Relaxed surfaces of La3TiO (Pm-3m)

Miller indices refer to the conventional cell with roughly a = 5.0 Å. A slab's termination, or an adsorbate's site, needn't be the most stable one. Unless it was free, the lattice is the bulk crystal's, which may come from another functional.

A (100) slab (18 La, 6 O and 6 Ti atoms), relaxed in PBEsol with the first 10 atoms held:
30
Lattice="7.0405 0 0 0 7.0405 0 0 0 28.013" pbc="T T F"
Ti 0 0 12.769
La 3.52 0 12.769
La 0 3.52 12.769
Ti 3.52 3.52 12.769
O 3.52 0 15.244
La 1.76 1.76 15.244
La 5.28 1.76 15.244
O 0 3.52 15.244
La 1.76 5.28 15.244
La 5.28 5.28 15.244
La 3.52 0 7.917
La 0 3.52 7.917
Ti 0 0 8.374
Ti 3.52 3.52 8.374
O 3.52 0 10.282
O 0 3.52 10.282
La 1.76 1.76 10.37
La 5.28 1.76 10.37
La 1.76 5.28 10.37
La 5.28 5.28 10.37
La 3.52 0 17.712
La 0 3.52 17.712
Ti 0 0 17.788
Ti 3.52 3.52 17.788
La 1.76 1.76 20.144
La 5.28 1.76 20.144
La 1.76 5.28 20.144
La 5.28 5.28 20.144
O 3.52 0 20.271
O 0 3.52 20.271

A (111) slab (24 La, 8 O and 8 Ti atoms), relaxed in PBEsol:
40
Lattice="7.0405 0 0 0 12.1469 0 0 0 27.1145" pbc="T T F"
O 0 12.096 8.21
La 0 2.016 9.115
La 1.763 11.026 9.112
La 5.278 11.026 9.112
La 1.729 5.027 9.276
La 5.312 5.027 9.276
La 3.52 8.026 9.379
Ti 3.52 2.158 9.612
Ti 0 8.003 9.634
O 0 4.022 10.635
O 3.52 10.07 10.631
Ti 3.52 5.949 11.836
La 3.52 12.125 12.034
La 1.756 2.993 12.107
La 5.284 2.993 12.107
La 0 6.034 12.142
La 1.745 9.087 12.144
La 5.295 9.087 12.144
Ti 0 12.06 12.117
O 3.52 1.962 13.532
O 0 8.049 13.583
La 1.775 0.924 14.971
La 5.265 0.924 14.971
La 3.52 3.977 14.973
La 1.764 7.018 15.009
La 5.276 7.018 15.009
Ti 3.52 10.099 14.999
La 0 10.033 15.081
Ti 0 4.062 15.279
O 3.52 5.989 16.481
O 0 12.088 16.485
Ti 3.52 2.007 17.481
Ti 0 7.853 17.504
La 0 1.985 17.736
La 1.792 4.984 17.839
La 5.249 4.984 17.839
La 3.52 7.996 18
La 1.758 11.132 18.004
La 5.283 11.132 18.004
O 3.52 10.063 18.906

A (110) slab (12 La, 4 O and 4 Ti atoms), relaxed in PBEsol with the first 8 atoms held:
20
Lattice="4.9492 0 0 0 7.0405 0 0 0 29.721" pbc="T T F"
La 0 0 13.1
O 2.475 0 13.1
Ti 0 3.52 13.1
La 2.475 1.76 14.86
La 2.475 5.28 14.86
Ti 0 0 16.621
La 0 3.52 16.621
O 2.475 3.52 16.621
La 2.475 5.385 8.273
O 2.475 3.403 9.483
La 0 3.282 9.611
Ti 0 6.407 10.076
La 2.475 1.402 11.034
La 2.475 4.968 11.578
La 2.475 1.447 18.143
La 2.475 4.922 18.687
Ti 0 2.885 19.645
La 0 6.802 20.108
O 2.475 6.923 20.237
La 2.475 1.864 21.448

A (211) slab (18 La, 6 O and 6 Ti atoms, net moment 0.9 μB), relaxed in PBEsol with the first 13 atoms held:
30
Lattice="7.0405 0 0 0 8.606 0 0 0 27.7867" pbc="T T F"
O 3.52 4.269 11.869
La 0 8.572 11.869
Ti 3.52 8.572 11.869
La 1.76 2.829 12.881
La 5.28 2.829 12.881
O 0 1.389 13.893
Ti 0 5.692 13.893
La 3.52 5.692 13.893
La 1.76 8.555 14.906
La 5.28 8.555 14.906
La 0 2.813 15.918
Ti 3.52 2.813 15.918
O 3.52 7.116 15.918
La 0 5.59 8.057
Ti 3.52 6.271 8.453
La 1.736 0.083 8.906
La 5.304 0.083 8.906
La 3.52 3.213 9.693
O 0 7.194 9.799
Ti 0 2.95 10.105
La 1.752 5.817 10.996
La 5.289 5.817 10.996
La 1.7 5.657 16.879
La 5.341 5.657 16.879
Ti 0 0.095 17.578
O 0 4.253 18.007
La 3.52 8.378 18.083
La 1.711 2.801 18.953
La 5.329 2.801 18.953
O 3.52 1.557 19.472
